Relaxed structures: P63mc CdS(10-10) on C2/m Zn2V2O7(111)

3 cells of CdS(10-10) on 2 of Zn2V2O7(111), with [1-213] along [11-2]; the film is strained by +1.4% and −3.2% in the plane and +0.9% along its normal. The learned potential PET-MAD placed the film on the substrate, for up to three pairs of terminations. DFT then relaxed up to 6 Å on each side of the interface, with the rest of the substrate held and the rest of the film rigid, and the same atoms of each slab alone.

The interface (36 Cd, 84 O, 36 S, 24 V and 24 Zn atoms), relaxed in r2SCAN+rVV10:
204
Lattice="-0.6845 7.7635 0 -10.6411 0 0 0 0 53.76" pbc="T T F"
O -10.054 5.953 7.009
O -4.733 5.953 7.009
O -6.185 3.289 7.547
O -0.864 3.289 7.547
O -8.377 1.523 7.564
O -3.056 1.523 7.564
Zn -10.199 7.745 7.793
Zn -4.879 7.745 7.793
V -10.583 4.717 8.052
V -5.262 4.717 8.052
O -5.934 0.607 8.272
O -0.613 0.607 8.272
V -6.982 1.906 8.403
V -1.662 1.906 8.403
O -9.217 4.205 8.978
O -3.896 4.205 8.978
O -6.273 5.544 9.074
O -0.953 5.544 9.074
Zn -8.111 5.826 9.247
Zn -2.791 5.826 9.247
O -9.2 7.365 9.535
O -3.88 7.365 9.535
O -7.315 2.218 10.102
O -1.995 2.218 10.102
Zn -8.933 3.328 10.848
Zn -3.612 3.328 10.848
V -9.019 0.02 11.144
V -3.698 0.02 11.144
O -7.945 5.199 11.099
O -2.625 5.199 11.099
O -9.88 1.49 11.198
O -4.56 1.49 11.198
O -10.871 6.61 11.577
O -5.55 6.61 11.577
O -10.709 3.882 11.701
O -5.389 3.882 11.701
Zn -6.394 1.879 12.007
Zn -1.074 1.879 12.007
V -6.485 5.142 11.958
V -1.165 5.142 11.958
O -7.741 0.003 12.262
O -2.42 0.003 12.262
O -7.742 3.301 12.637
O -2.422 3.301 12.637
O -6.83 5.578 13.584
O -1.51 5.578 13.584
O -6.147 1.112 13.958
O -0.827 1.112 13.958
Zn -8.181 7.062 14.107
Zn -2.86 7.062 14.107
V -8.223 3.777 14.254
V -2.902 3.777 14.254
O -9.282 5.101 14.373
O -3.962 5.101 14.373
O -9.24 2.429 14.702
O -3.919 2.429 14.702
O -9.882 7.52 15.031
O -4.562 7.52 15.031
V -10.257 1.081 15.151
V -4.937 1.081 15.151
Zn -10.984 5.559 15.298
Zn -5.663 5.559 15.298
O -7.012 3.746 15.447
O -1.691 3.746 15.447
O -7.013 7.043 15.821
O -1.693 7.043 15.821
O -10.738 1.557 16.768
O -5.417 1.557 16.768
O -10.739 4.854 17.142
O -5.419 4.854 17.142
Zn -6.768 3.041 17.292
Zn -1.447 3.041 17.292
V -7.494 7.519 17.439
V -2.174 7.519 17.439
O -7.869 1.08 17.558
O -2.549 1.08 17.558
O -8.511 6.171 17.887
O -3.191 6.171 17.887
O -8.469 3.499 18.216
O -3.148 3.499 18.216
V -9.528 4.823 18.335
V -4.208 4.823 18.335
Zn -9.571 1.538 18.482
Zn -4.25 1.538 18.482
O -6.283 7.488 18.632
O -0.963 7.488 18.632
O -5.6 3.022 19.006
O -0.28 3.022 19.006
O -10.009 5.299 19.953
O -4.689 5.299 19.953
O -9.339 0.658 20.446
O -4.024 0.697 20.396
Zn -5.998 6.776 20.547
V -6.086 3.533 20.581
O -7.105 4.881 20.631
Zn -0.728 6.707 20.581
V -0.633 3.335 20.666
O -1.545 1.813 20.875
O -1.741 4.585 20.934
O -7.107 2.156 20.973
O -9.738 3.303 21.372
V -2.702 0.711 21.476
V -8.064 0.841 21.549
O -2.538 6.986 21.474
O -7.749 7.246 21.491
Zn -8.788 5.33 21.577
O -4.864 3.435 21.75
Zn -3.525 5.132 21.782
O -10.346 6.364 22.391
O -5.08 6.37 22.509
O -3.159 1.266 23.04
O -8.432 1.33 23.199
O -0.806 2.996 23.205
Zn -9.54 2.89 23.282
O -8.354 4.468 23.309
Zn -4.69 2.565 23.525
O -3.244 4.174 23.604
O -5.597 0.711 23.991
O -0.296 0.226 24.13
V -10.637 6.638 24.082
V -5.399 6.998 24.082
V -1.774 3.752 24.344
O -6.224 3.224 24.53
Zn -2.004 0.725 24.731
V -7.368 4.442 24.733
O -0.8 5.152 24.778
O -9.165 6.92 24.821
Zn -7.389 0.857 24.88
O -4.025 7.165 25.02
O -6.47 5.984 25.071
O -2.002 2.498 25.511
O -8.415 3.993 25.917
S -7.222 1.312 27.115
S -4.155 4.414 27.178
S -0.782 6.915 27.216
Cd -9.857 5.026 27.412
Cd -6.351 7.119 27.582
Cd -2.594 2.588 27.738
Cd -6.073 3.308 28.346
Cd -9.417 0.861 28.413
S -3.588 0.392 28.477
S -10.877 2.957 28.488
Cd -2.767 6.072 28.476
S -7.649 5.311 28.624
S -5.625 2.878 30.848
S -8.937 0.327 30.865
Cd -4.077 0.885 30.931
Cd -0.732 3.469 30.919
S -2.292 5.469 30.904
Cd -8.095 6.086 30.975
S -1.94 1.575 32.093
Cd -7.712 2.163 32.097
S -9.262 4.163 32.093
Cd -4.393 4.75 32.097
S -5.943 6.751 32.093
Cd -1.074 7.338 32.097
S -7.26 1.576 34.52
Cd -2.393 2.163 34.515
S -3.942 4.163 34.52
Cd -9.715 4.751 34.515
S -0.623 6.751 34.52
Cd -6.396 7.339 34.515
S -3.599 0.281 35.717
Cd -9.371 0.869 35.721
S -0.28 2.869 35.717
Cd -6.052 3.456 35.721
S -7.603 5.457 35.717
Cd -2.733 6.044 35.721
S -8.92 0.282 38.144
Cd -4.052 0.869 38.14
S -5.601 2.869 38.144
Cd -0.733 3.457 38.14
S -2.282 5.457 38.144
Cd -8.055 6.045 38.14
S -1.94 1.575 39.341
Cd -7.712 2.163 39.345
S -9.262 4.163 39.341
Cd -4.393 4.75 39.345
S -5.943 6.751 39.341
Cd -1.074 7.338 39.345
S -7.26 1.576 41.768
Cd -2.393 2.163 41.764
S -3.942 4.163 41.768
Cd -9.715 4.751 41.764
S -0.623 6.751 41.768
Cd -6.396 7.339 41.764
Cd -9.408 0.908 42.892
Cd -6.089 3.496 42.892
Cd -2.77 6.084 42.892
S -3.627 0.323 42.996
S -0.308 2.911 42.996
S -7.63 5.498 42.996
S -8.949 0.311 45.325
S -5.63 2.899 45.325
S -2.312 5.487 45.325
Cd -4.057 0.869 45.496
Cd -0.738 3.457 45.496
Cd -8.061 6.045 45.496
Cd -7.987 2.499 45.991
Cd -4.668 5.086 45.991
Cd -1.349 7.674 45.991
S -2.055 1.724 46.747
S -9.377 4.311 46.747
S -6.058 6.899 46.747

The strained slab of P63mc CdS(10-10) alone (36 Cd and 36 S atoms), relaxed in r2SCAN+rVV10:
72
Lattice="-0.6845 7.7635 0 -10.6411 0 0 0 0 33.6" pbc="T T F"
S -6.787 0.024 6.984
S -3.468 2.611 6.984
S -10.79 5.199 6.984
Cd -8.177 1.837 7.738
Cd -4.859 4.425 7.738
Cd -1.54 7.012 7.738
Cd -4.785 0.878 8.234
Cd -1.466 3.466 8.234
Cd -8.788 6.054 8.234
S -10.534 1.436 8.405
S -7.215 4.024 8.405
S -3.896 6.612 8.405
S -5.215 1.423 10.736
S -1.896 4.011 10.736
S -9.218 6.599 10.736
Cd -10.074 0.839 10.836
Cd -6.755 3.426 10.836
Cd -3.436 6.014 10.836
S -1.58 0.171 11.962
Cd -3.131 2.171 11.966
S -8.902 2.758 11.962
Cd -10.453 4.759 11.966
S -5.583 5.346 11.962
Cd -7.134 7.347 11.966
S -6.9 0.17 14.389
Cd -8.45 2.17 14.385
S -3.581 2.758 14.389
Cd -5.131 4.758 14.385
S -10.904 5.346 14.389
Cd -1.812 7.346 14.385
Cd -4.79 0.877 15.591
S -10.562 1.464 15.586
Cd -1.471 3.465 15.591
S -7.243 4.052 15.586
Cd -8.793 6.053 15.591
S -3.924 6.64 15.586
Cd -10.109 0.876 18.009
S -5.241 1.464 18.013
Cd -6.79 3.464 18.009
S -1.922 4.052 18.013
Cd -3.471 6.052 18.009
S -9.244 6.64 18.013
S -1.58 0.171 19.211
Cd -3.131 2.171 19.215
S -8.902 2.758 19.211
Cd -10.453 4.759 19.215
S -5.583 5.346 19.211
Cd -7.134 7.347 19.215
S -6.9 0.17 21.638
Cd -8.45 2.17 21.634
S -3.581 2.758 21.638
Cd -5.131 4.758 21.634
S -10.904 5.346 21.638
Cd -1.812 7.346 21.634
Cd -4.753 0.838 22.762
Cd -1.434 3.425 22.762
Cd -8.756 6.013 22.762
S -10.534 1.423 22.865
S -7.215 4.011 22.865
S -3.896 6.599 22.865
S -5.212 1.435 25.195
S -1.893 4.022 25.195
S -9.215 6.61 25.195
Cd -10.104 0.877 25.366
Cd -6.785 3.464 25.366
Cd -3.466 6.052 25.366
Cd -2.855 1.835 25.86
Cd -10.178 4.423 25.86
Cd -6.859 7.011 25.86
S -1.465 0.022 26.616
S -8.787 2.61 26.616
S -5.468 5.198 26.616

The interface (36 Cd, 84 O, 36 S, 24 V and 24 Zn atoms), relaxed in r2SCAN+rVV10:
204
Lattice="-0.6845 7.7635 0 -10.6411 0 0 0 0 53.76" pbc="T T F"
O -9.884 4.561 6.944
O -4.564 4.561 6.944
O -8.906 1.514 8.257
O -3.586 1.514 8.257
O -6.562 3.23 8.423
O -1.241 3.23 8.423
V -10.57 4.43 8.365
V -5.25 4.43 8.365
O -6.15 5.934 8.654
O -0.83 5.934 8.654
Zn -10.634 7.734 8.707
Zn -5.313 7.734 8.707
O -6.426 0.572 8.845
O -1.106 0.572 8.845
V -7.455 1.845 9.056
V -2.135 1.845 9.056
Zn -7.867 5.769 9.508
Zn -2.547 5.769 9.508
O -9.272 4.319 9.558
O -3.951 4.319 9.558
O -9.209 7.126 9.997
O -3.888 7.126 9.997
O -7.723 2.035 10.78
O -2.403 2.035 10.78
O -7.442 5.109 11.328
O -2.122 5.109 11.328
Zn -8.95 3.466 11.372
Zn -3.63 3.466 11.372
O -10.241 0.819 11.616
O -4.921 0.819 11.616
V -9.68 7.49 11.625
V -4.359 7.49 11.625
O -10.347 5.975 12.165
O -5.026 5.975 12.165
O -10.658 3.434 12.336
O -5.337 3.434 12.336
Zn -6.5 1.677 12.502
Zn -1.18 1.677 12.502
V -6.321 4.858 12.55
V -1 4.858 12.55
O -7.741 0.003 12.755
O -2.42 0.003 12.755
O -7.742 3.301 13.129
O -2.422 3.301 13.129
O -6.83 5.578 14.076
O -1.51 5.578 14.076
O -6.147 1.112 14.45
O -0.827 1.112 14.45
Zn -8.181 7.062 14.6
Zn -2.86 7.062 14.6
V -8.223 3.777 14.747
V -2.902 3.777 14.747
O -9.282 5.101 14.866
O -3.962 5.101 14.866
O -9.24 2.429 15.195
O -3.919 2.429 15.195
O -9.882 7.52 15.524
O -4.562 7.52 15.524
V -10.257 1.081 15.643
V -4.937 1.081 15.643
Zn -10.984 5.559 15.79
Zn -5.663 5.559 15.79
O -7.012 3.746 15.94
O -1.691 3.746 15.94
O -7.013 7.043 16.314
O -1.693 7.043 16.314
O -10.738 1.557 17.261
O -5.417 1.557 17.261
O -10.739 4.854 17.635
O -5.419 4.854 17.635
Zn -6.768 3.041 17.784
Zn -1.447 3.041 17.784
V -7.494 7.519 17.931
V -2.174 7.519 17.931
O -7.869 1.08 18.051
O -2.549 1.08 18.051
O -8.511 6.171 18.38
O -3.191 6.171 18.38
O -8.469 3.499 18.709
O -3.148 3.499 18.709
V -9.528 4.823 18.828
V -4.208 4.823 18.828
Zn -9.571 1.538 18.975
Zn -4.25 1.538 18.975
O -6.283 7.488 19.124
O -0.963 7.488 19.124
O -5.6 3.022 19.498
O -0.28 3.022 19.498
O -10.009 5.299 20.446
O -4.689 5.299 20.446
O -9.39 0.928 20.837
O -4.009 0.763 20.867
O -7.146 4.989 20.904
V -6.227 3.561 21.033
Zn -6.004 6.81 21.018
Zn -0.789 6.783 20.991
V -0.686 3.563 21.128
O -1.792 4.851 21.246
O -1.727 2.193 21.517
O -7.349 2.345 21.65
O -7.754 7.463 21.827
V -2.75 0.886 22
Zn -8.763 5.517 21.986
O -2.458 7.269 22.012
V -8.245 0.89 22.067
Zn -3.555 5.21 22.138
O -5.009 3.48 22.188
O -10.177 3.514 22.383
O -10.164 6.894 22.582
O -5.014 6.394 22.852
O -7.748 4.75 23.445
O -3.267 1.367 23.572
O -8.778 1.233 23.806
O -3.272 4.265 23.891
Zn -4.6 2.718 23.953
Zn -9.972 2.792 24.232
O -0.732 5.461 24.289
V -10.535 7.057 24.348
O -5.73 0.223 24.491
V -5.327 6.74 24.526
O -6.331 2.771 24.762
V -7.297 4.177 24.91
V -1.912 4.396 24.941
O -1.099 2.834 25.044
O -0.403 0.19 25.201
O -9.198 6.786 25.242
Zn -7.344 0.849 25.308
Zn -2.187 1.13 25.323
O -3.947 7.185 25.348
O -6.082 5.392 25.537
O -8.738 3.561 25.611
O -2.495 5.01 26.35
S -3.593 2.352 26.984
Cd -4.752 4.632 27.368
Cd -1.556 6.886 27.538
S -7.219 0.756 27.57
Cd -8.85 2.845 27.829
S -10.574 5.005 27.777
Cd -4.862 0.799 28.501
S -10.734 1.332 28.543
Cd -1.705 3.311 28.524
S -6.992 4.377 28.61
Cd -8.65 6.353 28.611
S -3.888 6.645 28.604
S -5.249 1.461 30.936
Cd -10.148 0.914 30.977
Cd -6.785 3.478 30.977
S -1.967 4.031 30.961
Cd -3.485 6.059 31.024
S -9.272 6.697 31.057
S -1.603 0.192 32.178
Cd -3.154 2.193 32.182
S -8.925 2.78 32.178
Cd -10.476 4.78 32.182
S -5.606 5.368 32.178
Cd -7.157 7.368 32.182
S -6.923 0.192 34.605
Cd -8.473 2.192 34.6
S -3.604 2.78 34.605
Cd -5.154 4.78 34.6
S -10.927 5.367 34.605
Cd -1.835 7.368 34.6
Cd -4.813 0.899 35.806
S -10.585 1.486 35.802
Cd -1.494 3.487 35.806
S -7.266 4.074 35.802
Cd -8.816 6.074 35.806
S -3.947 6.662 35.802
Cd -10.132 0.898 38.225
S -5.264 1.486 38.229
Cd -6.813 3.486 38.225
S -1.945 4.074 38.229
Cd -3.494 6.074 38.225
S -9.267 6.661 38.229
S -1.603 0.192 39.427
Cd -3.154 2.193 39.431
S -8.925 2.78 39.427
Cd -10.476 4.78 39.431
S -5.606 5.368 39.427
Cd -7.157 7.368 39.431
Cd -8.473 2.192 41.849
Cd -5.154 4.78 41.849
Cd -1.835 7.368 41.849
S -6.923 0.192 41.854
S -3.604 2.78 41.854
S -10.927 5.367 41.854
Cd -4.776 0.859 42.978
Cd -1.457 3.447 42.978
Cd -8.779 6.035 42.978
S -10.557 1.445 43.081
S -7.238 4.032 43.081
S -3.919 6.62 43.081
S -5.235 1.456 45.411
S -1.916 4.044 45.411
S -9.238 6.632 45.411
Cd -10.127 0.898 45.582
Cd -6.808 3.486 45.582
Cd -3.489 6.074 45.582
Cd -2.878 1.857 46.076
Cd -10.201 4.444 46.076
Cd -6.882 7.032 46.076
S -1.488 0.044 46.832
S -8.81 2.632 46.832
S -5.491 5.219 46.832
